Relaxed point defects in TeHf7O16 (P1)

Each is one defect in a periodic cell, named by the atoms that it adds and removes. Nearby atoms may have rearranged, and its site needn't be the most stable one. Unless it was free, the lattice is the bulk crystal's, which may come from another functional.

One O vacancy (Hf28O63Te4), loosely relaxed in HSE06:
95
Lattice="-1.6392 0.0362 10.5461 9.4897 -0.0278 5.2878 -0.7404 10.4347 5.2443" pbc="T T T"
Te 1.138 0.263 0.955
O 0.138 1.885 1.736
O 2.526 1.327 2.892
Hf 1.009 2.469 3.739
O -0.341 0.923 4.488
O 4.838 0.9 4.515
O -0.313 6.126 4.504
O 1.632 3.861 5.158
O 7.146 1.282 5.43
O 2.006 1.4 5.409
O 2.04 6.612 5.379
O 3.971 4.294 6.057
Te 0.318 0.27 6.243
Te 0.34 5.502 6.253
Hf 5.531 0.181 6.354
Hf 5.626 5.435 6.376
Hf 2.76 8.033 6.847
Hf 7.773 2.695 6.888
Hf 2.731 2.843 6.874
O -0.718 1.827 7.096
O 4.489 6.916 7.124
O -0.67 7.003 7.085
O 4.455 1.694 7.163
O 6.323 3.939 7.787
O 1.267 3.863 7.932
O 1.32 9.06 7.93
O 6.8 6.47 8.035
O 6.805 1.282 8.055
O 1.742 6.519 8.065
O 1.724 1.334 8.168
O 8.693 3.555 8.623
O 3.594 3.572 8.701
O 3.644 8.779 8.67
Hf 5.162 2.393 9.039
Hf 0.175 2.472 9.008
Hf 5.224 7.586 9.008
Hf 0.242 7.669 9.012
Hf 7.409 4.963 9.406
Hf 2.366 10.211 9.434
Hf 2.302 5.04 9.478
O -1.137 6.136 9.724
O -1.147 0.902 9.755
O 4.015 0.918 9.804
O 4.096 6.098 9.758
O 0.788 3.851 10.434
O 5.908 3.855 10.411
O 5.938 9.058 10.387
O 0.746 9.153 10.418
O 1.415 6.73 10.529
O 6.347 1.332 10.703
O 1.171 1.393 10.693
O 6.403 6.545 10.675
O 3.116 4.325 11.335
O 8.143 4.342 11.297
O 3.123 9.513 11.297
O 8.191 9.549 11.262
Te -0.807 5.317 11.508
Hf 4.739 0.233 11.644
Hf 4.791 5.439 11.613
Hf 7.019 2.805 12.108
Hf 1.901 2.871 12.136
Hf 1.912 7.989 12.092
Hf 7.062 8.033 12.077
O 3.63 1.725 12.445
O -1.593 6.929 12.419
O 3.674 6.93 12.406
O 5.553 9.182 13.027
O 5.512 3.976 13.057
O 0.463 3.892 13.212
O 0.47 9.075 13.174
O 5.963 1.29 13.337
O 5.998 6.506 13.287
O 0.971 6.586 13.449
O 7.887 8.726 13.934
O 2.823 8.8 13.948
O 7.845 3.535 14.013
O 2.815 3.601 13.978
Hf -0.608 7.673 14.249
Hf 4.388 2.395 14.303
Hf 4.398 7.621 14.268
Hf 6.607 5.032 14.609
Hf 1.531 5.034 14.722
Hf 1.554 10.215 14.696
Hf 6.647 10.158 14.663
O 3.291 6.125 15.058
O -0.033 9.124 15.694
O 5.126 9.08 15.662
O 5.306 3.863 15.763
O 5.609 6.543 15.953
O 7.396 9.538 16.531
O 2.322 9.547 16.58
Hf 6.227 8.046 17.364
O 4.724 9.193 18.3
O 7.067 8.754 19.194
Hf 5.814 10.184 19.922

One O vacancy (Hf28O63Te4, charge -1, atomic moments summing to 0.7 μB), relaxed in HSE06:
95
Lattice="-1.6392 0.0362 10.5461 9.4897 -0.0278 5.2878 -0.7404 10.4347 5.2443" pbc="T T T"
Te 1.154 0.253 0.959
O 0.175 1.968 1.704
O 2.53 1.294 2.898
Hf 1.016 2.459 3.759
O -0.319 0.889 4.476
O 4.846 0.898 4.509
O -0.292 6.089 4.461
O 1.637 3.853 5.177
O 7.151 1.301 5.434
O 2.002 1.39 5.421
O 2.034 6.614 5.384
O 3.975 4.295 6.063
Te 0.316 0.262 6.236
Hf 5.523 0.19 6.348
Te 0.338 5.53 6.258
Hf 5.642 5.431 6.36
Hf 7.788 2.721 6.885
Hf 2.723 2.854 6.888
Hf 2.751 8.025 6.867
O -0.62 7.093 6.977
O -0.695 1.849 7.063
O 4.493 6.906 7.127
O 4.449 1.698 7.163
O 6.328 3.945 7.788
O 1.259 3.869 7.937
O 1.33 9.059 7.934
O 6.799 1.281 8.043
O 6.817 6.469 8.017
O 1.73 6.508 8.071
O 1.733 1.336 8.184
O 3.596 3.572 8.705
O 3.65 8.767 8.678
O 8.631 3.432 8.764
Hf 5.167 2.397 9.037
Hf 0.188 2.472 9.025
Hf 0.206 7.63 9.033
Hf 5.231 7.57 9.006
Hf 7.417 4.951 9.41
Hf 2.364 10.192 9.434
Hf 2.284 5.03 9.516
O -1.187 6.236 9.512
O -1.127 0.888 9.748
O 4.012 0.918 9.801
O 4.096 6.098 9.765
O 0.906 3.748 10.448
O 5.906 3.859 10.407
O 0.735 9.136 10.43
O 5.933 9.063 10.378
O 1.407 6.703 10.549
O 1.174 1.321 10.719
O 6.342 1.343 10.698
O 6.411 6.557 10.651
O 8.17 9.575 11.247
O 8.103 4.41 11.345
O 3.116 9.51 11.303
O 3.151 4.323 11.361
Hf 4.739 0.237 11.638
Hf 4.808 5.443 11.618
Te -1.056 5.216 11.704
Hf 7.032 2.812 12.109
Hf 1.924 2.856 12.141
Hf 1.894 7.967 12.09
Hf 7.061 8.052 12.061
O -1.577 7.024 12.345
O 3.649 1.721 12.449
O 3.659 6.926 12.402
O 5.535 9.189 13.016
O 5.535 3.975 13.053
O 0.468 9.071 13.191
O 5.982 1.294 13.336
O 0.528 3.839 13.266
O 5.982 6.518 13.252
O 0.959 6.576 13.455
O 7.882 8.771 13.894
O 7.856 3.506 14.031
O 2.856 3.608 13.99
O 2.816 8.793 13.953
Hf -0.616 7.672 14.243
Hf 4.417 2.411 14.315
Hf 4.396 7.618 14.256
Hf 6.67 5.069 14.6
Hf 6.643 10.169 14.643
Hf 1.536 5.021 14.726
Hf 1.551 10.207 14.703
O 3.281 6.131 15.055
O 5.117 9.095 15.649
O -0.06 9.121 15.707
O 5.297 3.879 15.76
O 5.589 6.576 15.929
O 7.371 9.567 16.526
O 2.319 9.539 16.583
Hf 6.203 8.067 17.339
O 4.714 9.203 18.295
O 7.056 8.751 19.19
Hf 5.819 10.189 19.919

One O vacancy (Hf28O63Te4, charge -2), loosely relaxed in HSE06:
95
Lattice="-1.6392 0.0362 10.5461 9.4897 -0.0278 5.2878 -0.7404 10.4347 5.2443" pbc="T T T"
Te 1.184 0.23 0.943
O 0.179 2.105 1.696
O 2.523 1.288 2.907
Hf 0.994 2.479 3.769
O -0.284 0.817 4.449
O -0.268 6.039 4.431
O 4.852 0.906 4.513
O 1.627 3.869 5.2
O 7.153 1.309 5.438
O 1.989 1.402 5.432
O 2.034 6.637 5.375
O 3.978 4.306 6.075
Te 0.326 0.262 6.225
Hf 5.68 5.419 6.339
Te 0.319 5.564 6.268
Hf 5.519 0.195 6.353
O -0.536 7.233 6.815
Hf 7.762 2.728 6.907
Hf 2.718 2.872 6.899
Hf 2.766 8.014 6.872
O -0.664 1.871 7.013
O 4.506 6.904 7.123
O 4.439 1.704 7.166
O 6.295 3.936 7.813
O 1.342 9.078 7.916
O 6.772 1.256 8.048
O 1.254 3.879 7.952
O 6.815 6.47 8.002
O 1.764 6.526 8.068
O 1.735 1.337 8.193
O 3.588 3.572 8.718
O 3.652 8.765 8.683
Hf 5.168 2.404 9.045
Hf 0.196 2.481 9.043
O 8.527 3.263 8.974
Hf 0.219 7.626 9.004
Hf 5.236 7.557 9.004
O -1.062 6.133 9.13
Hf 7.448 4.92 9.392
Hf 2.371 10.2 9.432
Hf 2.269 5.033 9.54
O -1.108 0.873 9.736
O 4.006 0.922 9.804
O 4.09 6.103 9.774
O 5.902 3.863 10.417
O 0.749 9.128 10.429
O 5.932 9.063 10.377
O 0.945 3.719 10.461
O 6.416 6.563 10.634
O 1.379 6.689 10.551
O 1.182 1.297 10.735
O 6.337 1.344 10.7
O 3.116 9.513 11.308
O 8.144 9.622 11.262
O 3.161 4.332 11.375
O 8.067 4.486 11.402
Hf 4.738 0.246 11.642
Hf 4.827 5.439 11.623
Te -1.399 5.088 11.887
Hf 7.07 8.049 12.042
Hf 7.045 2.815 12.1
Hf 1.883 7.95 12.089
Hf 1.929 2.865 12.162
O -1.593 7.043 12.333
O 3.648 6.921 12.399
O 3.652 1.723 12.453
O 5.537 9.184 13.011
O 5.56 3.975 13.056
O 5.974 6.528 13.229
O 0.466 9.058 13.209
O 5.991 1.295 13.331
O 0.58 3.823 13.325
O 0.956 6.572 13.452
O 7.87 8.737 13.903
O 2.818 8.796 13.949
O 7.849 3.428 14.045
O 2.893 3.631 14
Hf 4.406 7.613 14.243
Hf -0.63 7.658 14.229
Hf 4.444 2.438 14.326
Hf 6.787 5.091 14.577
Hf 6.644 10.158 14.639
Hf 1.54 5.024 14.738
Hf 1.558 10.208 14.698
O 3.283 6.145 15.062
O 5.108 9.106 15.643
O -0.104 9.156 15.721
O 5.259 3.878 15.767
O 5.61 6.607 15.896
O 7.357 9.578 16.537
O 2.314 9.537 16.576
Hf 6.19 8.078 17.338
O 4.706 9.213 18.296
O 7.04 8.748 19.208
Hf 5.817 10.201 19.925

One O vacancy (Hf28O63Te4, charge -3, atomic moments summing to 0.7 μB), relaxed in HSE06:
95
Lattice="-1.6392 0.0362 10.5461 9.4897 -0.0278 5.2878 -0.7404 10.4347 5.2443" pbc="T T T"
Te 1.118 0.269 0.998
O 0.142 1.839 1.792
O 2.517 1.264 2.899
Hf 1.006 2.443 3.79
O -0.251 6.028 4.414
O -0.275 0.803 4.459
O 4.847 0.901 4.507
O 1.62 3.855 5.205
O 7.136 1.325 5.419
O 2.006 1.394 5.429
O 2.036 6.565 5.391
O 3.979 4.295 6.059
Te 0.304 0.25 6.245
Hf 5.683 5.423 6.314
Te 0.334 5.575 6.26
Hf 5.521 0.191 6.354
O -0.523 7.266 6.776
Hf 2.759 8.021 6.843
Hf 7.764 2.74 6.862
Hf 2.719 2.866 6.894
O -0.658 1.865 7.008
O 4.506 6.903 7.104
O 4.43 1.693 7.159
O 6.305 3.916 7.78
O 1.26 3.873 7.946
O 1.345 9.047 7.945
O 6.755 1.242 8.043
O 6.82 6.468 7.994
O 1.765 6.515 8.055
O 1.729 1.34 8.202
O 3.595 3.574 8.704
O 3.66 8.765 8.67
O 8.55 3.245 8.935
Hf 5.172 2.395 9.035
Hf 0.202 2.479 9.045
Hf 0.223 7.61 9.014
Hf 5.245 7.565 8.982
O -1.03 6.078 9.055
Hf 7.474 4.91 9.358
Hf 2.371 10.178 9.437
Hf 2.277 5.033 9.52
O -1.14 0.904 9.771
O 4.011 0.926 9.805
O 4.097 6.108 9.757
O 0.949 3.74 10.447
O 5.903 3.875 10.381
O 0.75 9.111 10.438
O 5.919 9.064 10.377
O 1.388 6.68 10.544
O 6.425 6.571 10.622
O 1.158 1.327 10.737
O 6.339 1.365 10.683
O 3.122 9.505 11.308
O 8.074 9.697 11.332
O 3.168 4.33 11.361
O 8.067 4.468 11.357
Hf 4.76 0.24 11.64
Hf 4.833 5.447 11.602
Te -1.528 4.954 11.819
Hf 7.071 8.044 12.04
Hf 7.048 2.823 12.075
Hf 1.922 2.871 12.142
Hf 1.879 7.943 12.091
O -1.467 7.308 12.322
O 3.644 1.723 12.436
O 3.659 6.922 12.388
O 5.553 3.971 13.024
O 5.537 9.174 13.005
O 5.982 6.527 13.215
O 0.501 9.087 13.201
O 5.981 1.295 13.316
O 0.543 3.806 13.308
O 0.988 6.571 13.457
O 7.861 8.706 13.938
O 7.842 3.41 13.994
O 2.866 3.621 13.977
O 2.831 8.792 13.956
Hf 4.417 7.615 14.245
Hf -0.625 7.67 14.198
Hf 4.425 2.436 14.303
Hf 6.802 5.073 14.548
Hf 6.641 10.164 14.633
Hf 1.524 5.018 14.73
Hf 1.555 10.192 14.715
O 3.278 6.133 15.043
O 5.117 9.124 15.628
O 5.211 3.878 15.723
O 0.009 9.068 15.691
O 5.591 6.632 15.883
O 2.342 9.543 16.593
O 7.301 9.679 16.578
Hf 6.254 8.058 17.365
O 4.716 9.214 18.302
O 7.009 8.754 19.316
Hf 5.793 10.215 19.938

One O vacancy (Hf28O63Te4, charge -4), loosely relaxed in HSE06:
95
Lattice="-1.6392 0.0362 10.5461 9.4897 -0.0278 5.2878 -0.7404 10.4347 5.2443" pbc="T T T"
O 0.182 2.149 1.635
Te 0.877 0.167 1.712
O 2.572 1.283 2.835
Hf 0.921 2.415 3.713
O 4.823 0.868 4.486
O -0.446 0.963 4.555
O -0.399 6.163 4.558
O 1.599 3.78 5.135
O 1.955 1.337 5.359
O 7.117 1.377 5.374
O 1.997 6.469 5.383
O 3.924 4.285 6.056
Hf 5.556 0.191 6.326
Te 0.246 0.326 6.277
Hf 5.621 5.42 6.334
Te 0.293 5.552 6.287
Hf 7.773 2.802 6.776
Hf 2.758 8.001 6.797
Hf 2.671 2.818 6.871
O -0.632 1.943 6.976
O -0.618 7.157 6.975
O 4.422 1.685 7.115
O 4.484 6.903 7.108
O 6.275 3.94 7.732
O 1.255 3.836 7.93
O 1.33 9.008 7.898
O 6.766 1.241 8.002
O 1.688 6.482 8.048
O 6.822 6.459 8.002
O 1.694 1.278 8.061
O 3.573 3.532 8.685
O 3.614 8.738 8.672
O 8.576 3.44 8.785
Hf 5.159 2.365 8.992
Hf 5.234 7.594 8.998
Hf 0.176 2.368 9.081
Hf 0.157 7.551 9.076
O -1.164 0.888 9.416
Hf 7.396 4.947 9.404
O -1.16 6.132 9.426
Hf 2.352 10.167 9.449
Hf 2.252 4.991 9.491
O 4.061 0.851 9.737
O 4.089 6.089 9.73
O 0.878 3.758 10.424
O 5.864 3.864 10.364
O 0.763 9.085 10.405
O 5.872 9.054 10.392
O 1.424 6.675 10.543
O 1.418 1.375 10.568
O 6.371 6.565 10.648
O 6.326 1.375 10.662
O 3.14 4.302 11.327
O 3.116 9.519 11.301
O 8.019 4.437 11.353
O 8.012 9.649 11.353
Hf 4.767 0.222 11.619
Hf 4.781 5.431 11.598
Hf 1.905 2.775 12.013
Hf 7.012 2.817 12.107
Hf 1.878 8.011 12.067
Hf 6.99 8.029 12.07
Te -0.795 5.382 12.225
O -1.432 7.314 12.151
O 3.661 1.728 12.367
O 3.635 6.917 12.372
O 5.505 3.962 13.037
O 5.486 9.166 13.012
O 0.514 3.799 13.203
O 5.944 6.497 13.248
O 0.45 9.068 13.18
O 5.947 1.276 13.276
O 0.941 6.528 13.385
O 2.786 8.755 13.934
O 7.824 3.463 13.986
O 2.806 3.561 13.976
O 7.807 8.709 13.98
Hf 4.365 7.596 14.244
Hf 4.39 2.39 14.267
Hf -0.644 7.681 14.258
Hf 6.7 5.011 14.623
Hf 6.609 10.182 14.644
Hf 1.518 4.945 14.734
Hf 1.498 10.208 14.739
O 3.202 6.126 15.039
O 5.096 9.093 15.623
O 0.135 8.912 15.664
O 5.501 6.61 15.912
O 7.008 4.541 16.628
O 2.362 9.525 16.606
O 7.228 9.712 16.614
Hf 6.209 8.06 17.324
O 4.722 9.19 18.287
O 7.014 8.657 19.269
Hf 5.957 10.256 19.919
